Relaxed point defects in LuO2 (C2/m)

Each is one defect in a periodic cell, named by the atoms that it adds and removes. Nearby atoms may have rearranged, and its site needn't be the most stable one. Unless it was free, the lattice is the bulk crystal's, which may come from another functional.

One interstitial Cl atom (ClLu48O96, charge -1), relaxed in r2SCAN:
145
Lattice="6.7622 10.7303 0.0015 -6.7622 10.7303 -0.0015 5.5456 0 12.0092" pbc="T T T"
O -1.072 3.57 0.877
O 2.314 5.365 0.89
O -1.068 7.152 0.892
O -4.458 8.942 0.876
O 2.314 8.942 0.891
O -1.068 10.731 0.893
O 5.69 10.731 0.861
O -4.452 12.515 0.871
O 2.314 12.519 0.889
O -1.072 14.314 0.876
O 2.31 16.098 0.873
O -1.072 17.882 0.86
Lu 1.075 3.573 1.361
Lu -2.305 5.363 1.369
Lu 1.079 7.153 1.4
Lu -2.314 8.942 1.372
Lu 4.463 8.942 1.36
Lu -5.691 10.732 1.35
Lu 1.079 10.731 1.399
Lu -2.305 12.522 1.369
Lu 4.46 12.512 1.363
Lu 1.075 14.311 1.361
Lu -2.302 16.102 1.361
Lu 1.071 17.882 1.351
O 0.371 1.786 2.695
O 0.376 5.337 2.698
O -3.014 7.142 2.712
O 3.768 7.16 2.696
O 0.375 8.943 2.736
O -3.013 10.743 2.712
O 3.767 10.725 2.696
O 0.375 12.548 2.698
O -2.995 14.306 2.697
O 3.767 14.309 2.698
O 0.37 16.099 2.695
O 0.367 19.672 2.671
O -1.02 8.942 3.229
O 2.4 3.535 3.251
O -0.987 5.345 3.268
O 2.418 7.154 3.308
O 5.782 8.943 3.282
O -4.382 10.742 3.268
O 2.418 10.731 3.307
O -0.987 12.54 3.268
O 5.775 12.516 3.279
O 2.4 14.35 3.251
O -0.987 16.099 3.278
O 2.379 17.873 3.269
Lu 1.683 1.775 4.624
Lu 1.751 5.288 4.623
Lu -1.692 7.104 4.634
Lu 5.072 7.157 4.631
Lu 5.072 10.728 4.631
Lu -1.692 10.782 4.635
Lu 1.751 12.597 4.622
Lu -1.672 14.315 4.631
Lu 5.09 14.301 4.633
Lu 1.683 16.11 4.624
Lu 1.645 19.673 4.613
Lu 1.694 8.943 4.674
O 0.463 3.554 5.122
O 3.883 5.366 5.13
O 0.544 6.932 5.052
O -3.051 8.943 5.073
O 3.865 8.943 5.117
O 7.211 10.736 5.122
O 0.544 10.953 5.052
O 3.882 12.52 5.13
O -2.948 12.571 5.103
O 0.463 14.332 5.122
O 3.814 16.047 5.105
O 0.449 17.88 5.121
Cl -0.607 8.943 6.006
O 5.086 3.602 6.889
O 1.735 5.315 6.907
O 5.1 7.149 6.89
O 1.839 8.942 6.937
O 8.446 8.942 6.895
O 5.1 10.735 6.891
O 8.429 12.519 6.883
O 1.735 12.568 6.906
O 5.086 14.283 6.89
O 1.666 16.095 6.881
O -1.756 10.954 6.958
O 5.007 17.661 6.959
Lu 3.854 19.673 7.338
Lu 3.798 1.867 7.389
Lu 3.867 5.38 7.388
Lu 0.48 7.103 7.375
Lu 7.239 7.157 7.382
Lu 3.904 8.942 7.398
Lu 7.239 10.728 7.381
Lu 0.48 10.781 7.376
Lu 3.866 12.505 7.387
Lu 0.459 14.314 7.379
Lu 7.221 14.301 7.38
Lu 3.797 16.019 7.389
O 6.536 5.369 8.734
O 3.17 7.143 8.742
O 6.53 8.943 8.731
O 3.17 10.742 8.742
O 9.894 10.731 8.705
O -0.226 12.54 8.742
O 6.536 12.516 8.734
O 6.537 16.076 8.744
O 3.132 17.885 8.704
O 3.15 3.621 8.761
O -0.191 8.943 8.783
O 3.149 14.265 8.761
O 5.174 1.818 9.314
O 5.179 5.369 9.317
O 1.801 7.142 9.298
O 8.545 7.16 9.316
O 5.183 8.942 9.34
O 1.801 10.743 9.299
O 8.544 10.725 9.316
O 5.179 12.517 9.316
O 1.782 14.306 9.313
O 8.544 14.309 9.314
O 5.174 16.068 9.313
O 5.174 19.673 9.275
Lu 7.852 5.373 10.65
Lu 1.103 8.943 10.64
Lu 11.233 10.732 10.613
Lu 1.093 12.523 10.641
Lu 7.852 12.513 10.65
Lu 7.856 16.094 10.643
Lu 4.47 17.884 10.612
Lu 4.476 3.582 10.651
Lu 4.479 7.153 10.66
Lu 7.849 8.943 10.652
Lu 4.479 10.733 10.66
Lu 4.476 14.304 10.651
O 6.622 3.585 11.136
O 3.24 5.369 11.139
O 3.247 8.943 11.135
O 9.998 8.943 11.122
O -0.144 10.732 11.118
O 3.24 12.517 11.139
O 9.998 12.52 11.124
O 6.622 14.302 11.135
O 3.236 16.097 11.122
O 6.618 17.884 11.119
O 6.622 7.154 11.152
O 6.621 10.733 11.151

One interstitial Mg atom (Lu24MgO48, charge +2), loosely relaxed in r2SCAN:
73
Lattice="7.3704 0 -6.0024 -3.3811 8.9419 -0.0008 6.1539 7.1535 6.0054" pbc="T T T"
O 6.305 0.027 -5.098
O 6.28 3.632 -5.144
Lu 5.074 1.809 -4.624
Lu 5.024 5.368 -4.639
Lu 5.06 8.937 -4.643
O 4.364 3.593 -3.269
O 7.751 5.364 -3.321
O 4.341 7.137 -3.305
O 7.749 8.929 -3.31
O 0.981 8.989 -3.262
O 4.371 10.741 -3.33
O 6.413 1.804 -2.707
O 3.009 3.572 -2.686
O 9.916 3.579 -2.666
O 6.394 5.345 -2.741
O 3.003 7.144 -2.678
O 6.389 8.895 -2.746
Lu 2.321 1.79 -1.353
Lu 5.743 3.575 -1.374
Lu 2.297 5.359 -1.38
Lu 9.078 5.437 -1.441
Lu 5.679 7.125 -1.396
Lu 2.316 8.947 -1.367
Lu 9.079 8.915 -1.362
Lu 5.692 10.642 -1.447
Lu 8.739 12.523 -1.112
O 7.935 3.574 -0.984
O 1.079 0.007 -0.873
O 4.489 1.836 -0.858
O 1.073 3.572 -0.877
O 4.47 5.307 -0.874
O 1.066 7.156 -0.893
O 7.825 7.161 -0.898
O 4.454 8.911 -0.904
O 11.215 8.956 -0.869
O 11.194 5.449 -0.825
O 7.811 10.652 -0.835
O 9.101 5.437 0.836
O -1.104 7.108 0.847
O 5.72 10.646 0.826
O 2.305 5.368 0.867
O 5.687 7.141 0.857
O 2.307 8.928 0.864
O 9.081 8.929 0.893
O -1.067 10.731 0.888
O 2.516 12.515 1.016
O 8.978 12.519 0.985
Lu 4.777 12.51 1.124
Lu 4.435 5.392 1.324
Lu 4.45 8.904 1.347
Lu 1.058 10.685 1.336
Lu 1.078 3.583 1.37
Lu 1.058 7.148 1.351
Lu 7.827 7.174 1.355
Lu 7.832 10.654 1.444
Lu 7.834 14.395 1.449
O 3.774 7.137 2.707
O 7.131 8.911 2.745
O 3.786 10.693 2.721
O 0.499 12.517 2.674
O 7.015 12.514 2.669
O 3.787 14.338 2.724
Mg 3.042 12.518 2.981
O 5.756 5.42 3.26
O 2.408 7.177 3.253
O 9.156 7.163 3.306
O 5.766 8.954 3.292
O 2.374 10.679 3.256
O 5.678 12.518 3.32
Lu 5.089 7.196 4.661
Lu 5.095 10.705 4.663
Lu 5.091 14.338 4.656
O 3.62 12.518 4.957

One interstitial Mg atom (Lu24MgO48, atomic moments summing to 1.8 μB), loosely relaxed in r2SCAN:
73
Lattice="7.3704 0 -6.0024 -3.3811 8.9419 -0.0008 6.1539 7.1535 6.0054" pbc="T T T"
O 6.298 3.606 -5.157
O 2.938 8.948 -5.133
Lu 5.097 1.8 -4.651
Lu 5.041 5.354 -4.686
Lu 5.066 8.912 -4.662
O 4.384 3.581 -3.28
O 7.722 5.375 -3.337
O 4.355 7.131 -3.305
O 7.713 8.891 -3.314
O 1.018 8.984 -3.273
O 4.354 10.72 -3.346
O 6.401 1.805 -2.706
O 3.034 3.566 -2.675
O 9.765 3.584 -2.652
O 6.371 5.361 -2.735
O 3.02 7.159 -2.666
O 6.356 8.898 -2.741
Lu 2.301 5.364 -1.368
Lu 9.031 5.456 -1.43
Lu 5.665 7.145 -1.362
Lu 9.081 8.973 -1.386
Lu 5.66 10.658 -1.44
Lu 2.334 1.785 -1.342
Lu 5.711 3.588 -1.336
Lu 2.306 8.964 -1.348
Lu 8.688 12.516 -1.18
O 7.888 3.583 -0.95
O 1.095 3.555 -0.875
O 4.462 5.336 -0.854
O 1.079 7.18 -0.901
O 7.797 7.178 -0.884
O 4.434 8.929 -0.877
O 11.228 8.934 -0.9
O 4.486 1.831 -0.841
O 11.114 5.446 -0.794
O 7.736 10.64 -0.8
O 9.168 5.447 0.798
O -1.104 7.109 0.83
O 5.786 10.654 0.791
O 2.29 5.387 0.871
O 5.684 7.161 0.894
O 2.299 8.943 0.893
O 9.114 8.922 0.88
O -1.077 10.699 0.891
O 9.017 12.51 0.934
O 2.442 12.523 0.996
Lu 4.816 12.521 1.166
Lu 1.045 7.154 1.334
Lu 1.086 3.578 1.367
Lu 4.449 5.401 1.4
Lu 7.833 7.123 1.381
Lu 4.449 8.979 1.389
Lu 7.872 10.644 1.427
Lu 1.073 10.707 1.409
Lu 7.863 14.371 1.436
O 4.046 10.855 2.566
O 0.278 12.527 2.59
O 4.049 14.184 2.564
O 3.738 7.2 2.695
O 7.164 8.9 2.743
O 7.152 12.507 2.66
Mg 3.079 12.517 3.005
O 2.375 7.195 3.253
O 9.197 7.201 3.309
O 5.802 8.893 3.303
O 5.484 5.234 3.434
O 2.099 10.855 3.434
O 5.87 12.508 3.389
Lu 5.092 7.111 4.609
Lu 5.093 10.695 4.598
Lu 5.084 14.322 4.587
O 3.714 12.507 4.996
O 7.242 7.147 5.104

One interstitial Mg atom (Lu24MgO48, charge -2, atomic moments summing to 1.8 μB), loosely relaxed in r2SCAN:
73
Lattice="7.3704 0 -6.0024 -3.3811 8.9419 -0.0008 6.1539 7.1535 6.0054" pbc="T T T"
O 2.962 8.928 -5.151
O 6.363 3.581 -5.12
Lu 5.054 5.332 -4.76
Lu 5.148 1.793 -4.675
Lu 5.074 8.881 -4.695
O 7.736 5.396 -3.355
O 4.381 10.692 -3.361
O 4.395 3.588 -3.325
O 4.366 7.095 -3.321
O 7.709 8.908 -3.276
O 1.061 8.985 -3.298
O 6.434 1.805 -2.699
O 3.047 3.565 -2.702
O 6.383 5.377 -2.747
O 3.024 7.161 -2.696
O 6.329 8.9 -2.749
O 9.624 3.595 -2.308
Lu 2.29 5.376 -1.377
Lu 8.951 5.5 -1.406
Lu 2.31 8.971 -1.35
Lu 9.091 9.013 -1.375
Lu 5.566 10.647 -1.392
Lu 8.227 12.559 -1.418
Lu 2.347 1.761 -1.346
Lu 5.685 3.603 -1.335
Lu 5.662 7.149 -1.343
O 4.498 1.83 -0.86
O 7.775 3.599 -0.868
O 4.452 5.351 -0.868
O 1.106 7.222 -0.913
O 7.77 7.234 -0.856
O 11.258 8.93 -0.912
O 1.195 3.531 -0.809
O 10.999 5.586 -0.754
O 4.411 8.886 -0.847
O 7.632 10.523 -0.8
O 8.988 12.51 0.74
O 9.153 5.438 0.762
O 2.276 5.494 0.829
O -1.083 7.115 0.84
O -1.06 10.565 0.835
O 5.759 10.673 0.842
O 5.701 7.169 0.93
O 9.155 8.917 0.884
O 2.323 8.958 0.902
O 2.484 12.538 0.964
Lu 4.754 12.559 1.236
Lu 1.047 7.187 1.336
Lu 4.461 5.369 1.435
Lu 7.844 7.063 1.441
Lu 4.457 8.993 1.425
Lu 7.887 10.647 1.372
Lu 1.109 10.741 1.415
Lu 7.856 14.36 1.38
Lu 1.313 3.569 1.459
O 3.51 3.555 2.097
O 4.031 10.872 2.649
O 7.216 12.494 2.595
O 4.174 14.147 2.624
O 3.722 7.23 2.697
O 7.189 8.909 2.732
Mg 3.126 12.599 3.227
O 2.354 7.235 3.252
O 9.25 7.235 3.303
O 5.83 8.882 3.312
O 5.255 5.1 3.469
O 2.017 10.964 3.491
O 6.028 12.437 3.469
Lu 5.092 7.024 4.565
Lu 5.138 14.323 4.552
Lu 5.184 10.666 4.658
O 3.977 12.488 5.038
O 3.86 16.046 5.053

One interstitial Mg atom (Lu24MgO48, charge -4, atomic moments summing to 1.8 μB), loosely relaxed in r2SCAN:
73
Lattice="7.3704 0 -6.0024 -3.3811 8.9419 -0.0008 6.1539 7.1535 6.0054" pbc="T T T"
O 6.214 3.485 -5.088
Lu 5.099 5.306 -4.739
Lu 5.046 1.775 -4.631
Lu 4.949 8.871 -4.637
O 7.77 5.365 -3.4
O 4.408 10.773 -3.378
O 4.332 3.596 -3.251
O 4.306 7.072 -3.275
O 7.739 8.924 -3.27
O 1.008 8.96 -3.269
O 6.422 5.344 -2.76
O 6.449 1.866 -2.736
O 6.365 8.923 -2.742
O 2.985 3.576 -2.61
O 2.965 7.109 -2.633
O 6.687 12.522 -2.574
Lu 9.084 5.374 -1.526
Lu 5.725 10.766 -1.508
Lu 1.957 5.362 -1.361
Lu 5.706 7.165 -1.382
Lu 2.423 9.01 -1.375
Lu 9.071 8.987 -1.376
Lu 2.419 1.695 -1.285
Lu 5.658 3.63 -1.275
Lu 8.621 12.505 -1.184
O 7.879 3.6 -0.951
O 1.133 3.279 -0.854
O 4.539 5.449 -0.922
O 7.839 7.174 -0.919
O 1.058 7.505 -0.913
O 11.193 8.901 -0.892
O 4.523 8.957 -0.902
O 1.206 10.702 -0.936
O -0.092 5.373 -0.655
O 11.124 5.462 -0.742
O 7.758 10.602 -0.723
O 3.474 3.568 0.666
O 9.15 5.491 0.716
O 5.785 10.633 0.737
O 2.254 5.664 0.842
O 12.382 7.136 0.897
O -1.207 7.181 0.931
O 5.716 7.194 0.883
O 9.067 8.917 0.912
O 2.386 9.01 0.897
O -1.056 10.376 0.899
O 9.028 12.493 0.946
O 2.65 12.507 0.998
Lu 4.907 12.53 1.177
Lu 4.371 5.372 1.28
Lu 0.962 7.245 1.272
Lu 1.057 10.764 1.348
Lu 1.422 3.579 1.352
Lu 7.837 7.106 1.366
Lu 4.488 9.006 1.394
Lu 7.825 10.719 1.52
Lu 7.8 14.268 1.502
O 6.839 12.512 2.574
O 4.154 14.112 2.642
O 3.743 7.215 2.685
O 4.203 10.935 2.685
O 7.167 8.867 2.768
Mg 3.078 12.517 2.997
O 2.37 7.226 3.227
O 5.336 5.158 3.311
O 9.168 7.167 3.262
O 5.794 8.879 3.312
O 2.001 10.923 3.354
Lu 5.048 7.088 4.601
Lu 5.166 10.724 4.718
Lu 5.098 14.268 4.65
O 3.508 12.526 4.994
O 3.772 16.023 5.097

One interstitial Mg atom (Lu24MgO48, charge -3, atomic moments summing to 0.9 μB), loosely relaxed in r2SCAN:
73
Lattice="7.3704 0 -6.0024 -3.3811 8.9419 -0.0008 6.1539 7.1535 6.0054" pbc="T T T"
O 6.317 3.591 -5.123
O 2.913 8.917 -5.111
Lu 5.055 5.321 -4.691
Lu 5.011 8.841 -4.655
Lu 5.143 1.79 -4.623
O 4.371 10.717 -3.366
O 4.412 3.576 -3.258
O 7.757 5.381 -3.349
O 4.368 7.09 -3.277
O 1.032 8.966 -3.253
O 7.72 8.955 -3.244
O 6.436 1.805 -2.67
O 6.41 5.366 -2.719
O 6.339 8.924 -2.734
O 3.062 3.556 -2.644
O 3.03 7.097 -2.646
O 6.566 12.469 -2.561
Lu 9.042 5.401 -1.458
Lu 9.094 9.01 -1.352
Lu 5.617 10.737 -1.444
Lu 5.749 7.202 -1.341
Lu 2.349 8.905 -1.34
Lu 8.374 12.503 -1.255
Lu 2.394 1.829 -1.227
Lu 5.62 3.598 -1.249
Lu 2.386 5.29 -1.224
O 7.808 3.609 -0.902
O 4.559 5.497 -0.919
O 1.095 7.169 -0.879
O 7.865 7.187 -0.855
O 11.248 8.908 -0.88
O 1.19 10.637 -0.908
O 1.059 3.543 -0.834
O 4.463 8.938 -0.844
O 11.07 5.519 -0.676
O 7.657 10.513 -0.71
O 3.431 3.596 0.404
O 9.165 5.416 0.778
O -1.116 7.098 0.854
O 5.718 7.187 0.93
O 9.155 8.924 0.928
O 2.307 9.004 0.91
O -1.102 10.459 0.947
O 5.755 10.711 0.87
O 8.999 12.478 0.891
O 2.252 5.627 0.975
O 2.549 12.545 1.04
Lu 4.748 12.572 1.243
Lu 1.384 3.578 1.433
Lu 4.419 5.362 1.363
Lu 1.005 7.259 1.376
Lu 4.451 9.015 1.415
Lu 1.049 10.818 1.372
Lu 7.862 7.066 1.464
Lu 7.862 10.633 1.476
Lu 7.845 14.332 1.471
O 3.737 7.264 2.692
O 3.985 10.865 2.67
O 4.124 14.203 2.655
O 7.193 8.897 2.81
O 7.234 12.475 2.768
Mg 3.063 12.629 3.146
O 2.383 7.243 3.284
O 5.807 8.893 3.319
O 5.088 5.021 3.371
O 9.222 7.251 3.361
O 1.951 10.995 3.427
O 5.904 12.447 3.4
Lu 5.065 7.013 4.554
Lu 5.12 14.321 4.575
Lu 5.108 10.685 4.658
O 3.809 12.521 5.04
O 3.82 16.046 5.093

One interstitial Mg atom (Lu24MgO48, charge -1, atomic moments summing to 0.9 μB), loosely relaxed in r2SCAN:
73
Lattice="7.3704 0 -6.0024 -3.3811 8.9419 -0.0008 6.1539 7.1535 6.0054" pbc="T T T"
O 6.331 0.023 -5.146
O 6.332 3.603 -5.141
Lu 5.109 1.809 -4.657
Lu 5.036 5.335 -4.715
Lu 5.067 8.904 -4.668
O 4.367 10.729 -3.354
O 4.381 3.591 -3.28
O 7.744 5.372 -3.33
O 4.333 7.109 -3.32
O 7.685 8.864 -3.313
O 1.035 8.986 -3.274
O 6.417 1.824 -2.699
O 3.027 3.575 -2.676
O 6.388 5.355 -2.729
O 2.996 7.16 -2.68
O 6.328 8.875 -2.744
O 9.814 3.583 -2.533
Lu 2.241 5.383 -1.393
Lu 9.004 5.48 -1.4
Lu 5.643 7.142 -1.353
Lu 9.082 9.043 -1.427
Lu 5.647 10.622 -1.424
Lu 2.351 1.771 -1.345
Lu 5.721 3.597 -1.305
Lu 2.3 8.98 -1.337
Lu 8.535 12.476 -1.254
O 4.491 1.839 -0.854
O 1.135 3.525 -0.855
O 4.436 5.341 -0.867
O 1.074 7.247 -0.875
O 7.778 7.203 -0.882
O 4.41 8.91 -0.871
O 11.239 8.942 -0.915
O 4.525 12.516 -0.895
O 11.086 5.493 -0.812
O 7.699 10.57 -0.737
O 5.814 10.591 0.733
O 2.272 5.439 0.818
O 9.178 5.483 0.813
O -1.105 7.101 0.841
O 5.681 7.167 0.905
O 9.136 8.9 0.88
O 2.304 8.979 0.922
O -1.085 10.656 0.877
O 8.996 12.497 0.874
O 2.399 12.527 0.982
Lu 4.937 12.475 1.24
Lu 1.049 7.173 1.34
Lu 1.15 3.584 1.366
Lu 4.457 5.414 1.387
Lu 7.828 7.106 1.381
Lu 4.451 9.045 1.446
Lu 7.879 10.607 1.416
Lu 1.068 10.724 1.442
Lu 7.877 14.388 1.394
O 3.475 3.646 2.41
O 7.101 12.508 2.534
O 4.234 10.923 2.586
O 4.064 14.13 2.577
O 3.735 7.205 2.697
O 7.184 8.876 2.749
Mg 3.085 12.422 3.023
O 2.369 7.204 3.254
O 9.207 7.194 3.293
O 5.828 8.852 3.321
O 5.464 5.172 3.427
O 1.905 10.938 3.429
O 6.047 12.557 3.57
Lu 5.092 7.086 4.591
Lu 5.119 10.692 4.575
Lu 5.069 14.321 4.592
O 3.783 12.487 5.017
O 3.858 16.074 5.095

One interstitial Mg atom (Lu24MgO48, charge +1, atomic moments summing to 0.9 μB), relaxed in r2SCAN:
73
Lattice="7.3704 0 -6.0024 -3.3811 8.9419 -0.0008 6.1539 7.1535 6.0054" pbc="T T T"
O 6.281 3.621 -5.169
O 6.307 0.018 -5.116
Lu 5.033 5.358 -4.66
Lu 5.084 1.808 -4.635
Lu 5.06 8.929 -4.644
O 4.374 3.585 -3.273
O 7.737 5.367 -3.321
O 4.345 7.133 -3.306
O 7.719 8.885 -3.321
O 0.992 8.977 -3.267
O 4.351 10.737 -3.348
O 6.399 1.805 -2.707
O 3.023 3.567 -2.674
O 9.818 3.594 -2.68
O 6.38 5.35 -2.736
O 3.006 7.154 -2.682
O 6.367 8.888 -2.743
Lu 5.671 10.647 -1.457
Lu 2.295 5.361 -1.382
Lu 9.057 5.438 -1.43
Lu 5.674 7.136 -1.38
Lu 2.305 8.955 -1.352
Lu 9.082 8.964 -1.389
Lu 2.334 1.788 -1.342
Lu 5.715 3.578 -1.349
Lu -1.06 7.187 -1.348
Lu 8.728 12.471 -1.147
O 7.902 3.57 -0.971
O 1.078 0.004 -0.874
O 1.071 3.564 -0.896
O 4.46 5.326 -0.872
O 1.076 7.169 -0.887
O 7.816 7.17 -0.898
O 4.436 8.919 -0.893
O 11.229 8.935 -0.889
O 11.176 5.427 -0.839
O 7.74 10.64 -0.785
O 1.107 10.772 -0.833
O 9.112 5.429 0.842
O 5.783 10.641 0.772
O 2.299 5.371 0.855
O -1.097 7.108 0.852
O 5.699 7.152 0.871
O 2.304 8.936 0.891
O 9.102 8.922 0.882
O -1.068 10.727 0.902
O 2.482 12.537 1.012
O 9.001 12.504 0.967
Lu 4.796 12.471 1.141
Lu 4.44 5.404 1.333
Lu 1.07 3.589 1.354
Lu 1.066 7.145 1.35
Lu 7.837 7.161 1.35
Lu 4.452 8.955 1.376
Lu 7.854 10.644 1.444
Lu 1.075 10.7 1.414
Lu 7.847 14.377 1.43
O 4.057 10.81 2.558
O 3.77 7.149 2.705
O 7.161 8.894 2.746
O 7.084 12.524 2.664
O 0.386 12.599 2.655
O 3.786 14.288 2.726
Mg 3.078 12.414 2.998
O 5.76 5.346 3.267
O 2.404 7.175 3.26
O 9.164 7.162 3.303
O 5.8 8.893 3.304
O 5.773 12.587 3.347
O 2.098 10.814 3.436
Lu 5.085 7.159 4.643
Lu 5.082 10.697 4.588
O 3.673 12.531 4.982

One interstitial F atom (FLu24O48, charge -1), relaxed in r2SCAN:
73
Lattice="7.3704 0 -6.0024 -3.3811 8.9419 -0.0008 6.1539 7.1535 6.0054" pbc="T T T"
O 6.299 3.585 -5.107
O 2.913 8.943 -5.12
Lu 5.062 1.792 -4.605
Lu 5.056 5.36 -4.619
Lu 5.052 8.924 -4.621
O 4.367 3.58 -3.254
O 7.742 5.36 -3.273
O 4.361 7.144 -3.258
O 0.982 8.938 -3.278
O 7.737 8.924 -3.272
O 4.351 10.711 -3.291
O 6.376 1.794 -2.697
O 2.995 3.577 -2.704
O 9.764 3.577 -2.684
O 6.37 5.361 -2.723
O 2.992 7.155 -2.7
O 6.371 8.893 -2.711
Lu 2.293 1.781 -1.373
Lu 2.279 5.365 -1.357
Lu 2.301 8.946 -1.358
Lu 9.106 8.976 -1.356
Lu 5.707 10.677 -1.365
Lu 9.048 12.524 -1.373
Lu 5.714 3.602 -1.31
Lu 9.01 5.363 -1.323
Lu 5.712 7.11 -1.302
O 4.427 1.78 -0.884
O 1.064 3.573 -0.861
O 4.379 5.359 -0.889
O 11.199 5.366 -0.881
O 1.062 7.157 -0.861
O 7.887 7.28 -0.912
O 4.435 8.929 -0.873
O 11.242 8.955 -0.859
O 7.847 10.732 -0.866
O 4.502 12.389 -0.925
F 6.748 5.363 0.026
O 2.269 1.773 0.884
O 2.314 5.361 0.901
O -1.072 7.144 0.89
O 5.623 7.288 0.947
O 2.281 8.938 0.89
O 9.082 8.948 0.906
O 5.69 10.739 0.896
O 2.241 12.379 0.933
O 9.071 12.512 0.886
O 5.756 14.306 0.908
Lu 4.506 5.363 1.344
Lu 7.799 7.119 1.331
Lu 4.417 12.56 1.325
Lu 1.078 3.577 1.397
Lu 1.081 7.142 1.398
Lu 4.419 8.992 1.388
Lu 1.024 10.694 1.375
Lu 7.826 10.724 1.383
Lu 7.851 14.304 1.376
O 3.751 7.149 2.707
O 7.135 8.931 2.721
O 3.758 10.777 2.734
O 0.361 12.522 2.703
O 7.137 12.515 2.723
O 3.764 14.307 2.752
O 5.771 5.363 3.297
O 2.402 7.147 3.322
O 9.145 7.145 3.278
O 5.779 8.957 3.315
O 2.392 10.745 3.293
O 5.769 12.524 3.281
Lu 5.062 7.153 4.631
Lu 5.08 10.745 4.645
Lu 5.078 14.307 4.644
O 3.831 12.524 5.137
O 3.829 16.081 5.131

One interstitial F atom (FLu24O48, charge +1), loosely relaxed in r2SCAN:
73
Lattice="7.3704 0 -6.0024 -3.3811 8.9419 -0.0008 6.1539 7.1535 6.0054" pbc="T T T"
O 6.28 3.563 -5.166
Lu 5.073 1.765 -4.668
Lu 5.038 8.899 -4.67
Lu 5.071 5.356 -4.648
O 4.332 10.713 -3.39
O 4.365 3.547 -3.321
O 7.74 5.335 -3.307
O 4.355 7.132 -3.31
O 0.946 8.932 -3.336
O 7.736 8.925 -3.306
O 9.765 3.643 -2.783
O 6.371 8.888 -2.75
O 6.39 1.752 -2.728
O 3.028 3.552 -2.687
O 6.389 5.318 -2.716
O 2.993 7.128 -2.742
Lu 5.756 10.784 -1.627
Lu 2.273 1.771 -1.382
Lu 5.698 3.529 -1.392
Lu 2.306 5.357 -1.39
Lu 9.047 5.359 -1.362
Lu 5.698 7.071 -1.412
Lu 2.183 8.91 -1.44
Lu 9.044 8.94 -1.37
Lu 9.069 12.522 -1.388
F 4.347 8.829 -1.225
O 4.429 1.758 -0.905
O 1.072 3.572 -0.91
O 4.459 5.318 -0.919
O 1.04 7.143 -0.894
O 7.803 7.148 -0.899
O 11.205 8.925 -0.931
O 7.836 10.759 -0.899
O 4.486 12.462 -0.875
O 7.801 14.27 -0.876
O 5.486 10.023 0.341
O 5.65 3.545 0.844
O 2.29 5.365 0.845
O 5.587 7.152 0.826
O 2.332 8.891 0.821
O 9.02 5.396 0.872
O -1.08 7.133 0.864
O 9.08 8.915 0.855
O -1.09 10.711 0.882
O 9.093 12.527 0.864
O 9.043 16.063 0.876
Lu 1.053 3.58 1.305
Lu 4.425 5.32 1.325
Lu 1.045 7.123 1.348
Lu 7.78 7.177 1.342
Lu 1.063 10.693 1.328
O 5.876 11.024 1.319
Lu 7.982 10.736 1.402
Lu 4.379 12.602 1.384
Lu 7.795 14.28 1.359
Lu 4.336 8.8 1.63
O 7.112 8.922 2.702
O 3.745 10.749 2.691
O 0.378 12.491 2.671
O 7.148 12.558 2.749
O 3.716 14.349 2.693
O 3.717 6.997 2.776
O 5.739 5.369 3.263
O 2.347 7.141 3.293
O 9.132 7.147 3.271
O 2.379 10.705 3.257
O 5.776 12.562 3.299
O 5.787 8.898 3.364
Lu 5.087 10.743 4.603
Lu 5.051 14.293 4.617
Lu 5.066 7.103 4.67
O 3.833 12.51 5.1
O 3.832 16.073 5.121

One interstitial F atom (FLu24O48, atomic moments summing to 0.9 μB), relaxed in r2SCAN:
73
Lattice="7.3704 0 -6.0024 -3.3811 8.9419 -0.0008 6.1539 7.1535 6.0054" pbc="T T T"
O 6.269 3.567 -5.178
O 2.917 8.92 -5.118
Lu 5.064 5.352 -4.654
Lu 5.084 8.919 -4.559
O 0.937 8.937 -3.365
O 4.306 10.791 -3.373
O 4.353 3.542 -3.33
O 7.732 5.335 -3.301
O 4.311 7.076 -3.304
O 9.778 3.665 -2.793
O 6.379 1.734 -2.694
O 3.017 3.556 -2.692
O 6.375 5.303 -2.722
O 2.948 7.116 -2.75
O 6.031 8.901 -2.528
Lu 5.81 10.803 -1.623
Lu 9.015 8.938 -1.453
Lu 2.259 1.777 -1.367
Lu 5.68 3.527 -1.387
Lu 2.294 5.365 -1.384
Lu 9.053 5.352 -1.361
Lu 5.72 7.068 -1.418
Lu 2.119 8.892 -1.437
Lu 9.091 12.539 -1.398
O 4.402 1.768 -0.899
O 1.049 3.577 -0.919
O 4.434 5.303 -0.916
O 1.007 7.129 -0.879
O 7.83 7.129 -0.899
F 4.163 8.557 -0.858
O -2.314 8.935 -0.864
O 11.202 8.922 -0.947
O 7.898 10.785 -0.933
O 4.461 12.46 -0.872
O 7.82 14.288 -0.882
O 5.666 9.946 0.351
O 5.66 3.553 0.845
O 2.289 5.375 0.847
O 5.643 7.099 0.845
O 2.296 8.915 0.796
O 9.091 8.911 0.824
O 2.274 1.81 0.888
O 9.038 5.393 0.869
O -1.105 7.126 0.88
O 9.1 12.535 0.853
O 5.943 11.117 1.171
Lu 1.041 3.6 1.304
Lu 4.431 5.314 1.321
Lu 7.802 7.182 1.341
Lu 11.23 8.92 1.318
Lu 7.809 14.283 1.349
Lu 1.02 7.161 1.382
Lu 1.049 10.686 1.353
Lu 8.012 10.726 1.372
Lu 4.378 12.613 1.377
Lu 4.312 8.76 1.51
O 0.526 8.946 2.602
O 3.797 10.727 2.623
O 7.132 8.94 2.697
O 0.394 12.508 2.677
O 7.147 12.561 2.745
O 3.743 14.352 2.703
O 3.743 7.004 2.76
O 2.448 10.757 3.234
O 5.763 5.383 3.265
O 2.377 7.094 3.29
O 9.136 7.156 3.277
O 5.775 8.915 3.287
O 5.772 12.562 3.287
Lu 5.065 10.735 4.576
Lu 5.043 14.305 4.632
Lu 5.086 7.132 4.661
O 3.846 12.516 5.091
